Relaxed point defects in Pt3InGa5 (Imm2)

Each is one defect in a periodic cell, named by the atoms that it adds and removes. Nearby atoms may have rearranged, and its site needn't be the most stable one. Unless it was free, the lattice is the bulk crystal's, which may come from another functional.

One interstitial H atom (Ga25HIn5Pt15), relaxed in r2SCAN with the lattice free:
46
Lattice="6.4643 -6.4172 -2.9025 12.9287 0 -5.805 8.7046 0 5.9844" pbc="T T T"
Pt 19.413 -6.41 -8.617
Ga 17.346 -6.41 -7.186
Ga 21.545 -6.41 -7.186
Pt 17.288 -4.16 -5.844
In 12.947 -6.41 -4.355
Ga 10.759 -4.294 -4.416
Ga 15.082 -4.267 -4.378
In 17.248 -6.41 -4.315
Ga 19.424 -4.284 -4.329
Ga 12.986 -2.151 -4.322
Ga 17.281 -2.139 -4.273
In 21.652 -6.41 -4.223
In 25.881 -6.41 -4.187
Pt 10.823 -2.244 -2.942
Pt 15.116 -2.209 -2.899
Pt 19.433 -2.211 -2.867
Pt 10.789 -6.41 -2.738
Pt 15.077 -6.41 -2.719
Pt 19.403 -6.41 -2.702
Pt 23.76 -6.41 -2.467
Ga 4.295 -2.109 -1.514
Ga 8.618 -2.137 -1.476
Ga 6.522 -4.253 -1.419
Ga 10.816 -4.265 -1.371
Ga 15.128 -4.254 -1.356
Ga 12.96 -2.12 -1.427
Ga 17.267 -2.105 -1.383
Ga 21.585 -2.098 -1.375
Ga 12.929 -6.41 -1.342
Ga 17.234 -6.41 -1.347
Ga 21.47 -6.41 -1.253
Ga 19.46 -4.245 -1.323
Ga 23.805 -4.119 -1.229
H 23.816 -6.41 -0.876
Pt 8.652 -4.195 0.004
Pt 12.969 -4.193 0.036
Pt 17.29 -4.204 0.027
Pt 21.601 -4.162 0.09
Ga 10.802 -4.299 1.519
Ga 15.121 -4.305 1.527
Ga 8.664 -2.15 1.547
In 17.363 -6.41 1.594
Ga 12.995 -2.158 1.579
Ga 17.341 -2.284 1.673
Pt 10.825 -2.2 2.929
Pt 15.136 -2.242 2.992
